Relaxed surfaces of ZrSe3 (P21/m)

Miller indices refer to the conventional cell with roughly a = 5.4 Å, b = 3.8 Å, c = 9.4 Å, beta = 97.5°. A slab's termination, or an adsorbate's site, needn't be the most stable one. Unless it was free, the lattice is the bulk crystal's, which may come from another functional.

A (001) slab (12 Se and 4 Zr atoms), relaxed in r2SCAN+rVV10:
16
Lattice="3.7624 0 0 0 5.4378 0 0 0 30.6714" pbc="T T F"
Se 2.822 0.818 7.52
Se 2.822 3.167 7.516
Zr 0.941 1.995 9.149
Se 0.941 4.713 10.113
Se 2.822 1.996 11.132
Zr 2.822 4.713 12.097
Se 0.941 0.468 13.701
Se 0.941 3.558 13.754
Se 2.822 1.88 16.918
Se 2.822 4.969 16.971
Zr 0.941 0.725 18.575
Se 0.941 3.442 19.539
Se 2.822 0.725 20.558
Zr 2.822 3.443 21.523
Se 0.941 2.271 23.156
Se 0.941 4.62 23.151

A (10-3) slab (24 Se and 8 Zr atoms), relaxed in r2SCAN+rVV10:
32
Lattice="3.7624 0 0 0 17.7629 0 0 0 31.6164" pbc="T T F"
Se 0.941 2.803 7.767
Se 0.941 0.607 8.612
Zr 2.822 2.286 9.749
Se 0.941 15.665 10.413
Se 0.941 3.456 11.246
Se 0.941 13.623 11.573
Se 2.822 0.485 11.802
Zr 2.822 15.463 12.405
Se 0.941 11.002 13.286
Zr 0.941 1.621 13.442
Se 2.822 3.48 14.14
Se 0.941 16.531 14.082
Se 0.941 9.007 14.524
Se 2.822 13.683 14.652
Zr 2.822 10.869 15.287
Se 2.822 1.532 15.449
Se 0.941 6.323 16.167
Zr 0.941 14.749 16.329
Se 0.941 11.935 16.965
Se 2.822 16.611 17.092
Se 0.941 4.375 17.476
Se 2.822 9.087 17.535
Zr 2.822 6.234 18.174
Se 2.822 14.616 18.33
Zr 0.941 10.155 19.211
Se 0.941 7.37 19.814
Se 2.822 11.995 20.043
Se 2.822 4.399 20.37
Se 2.822 9.953 21.204
Zr 0.941 5.569 21.868
Se 2.822 7.249 23.004
Se 2.822 5.052 23.849
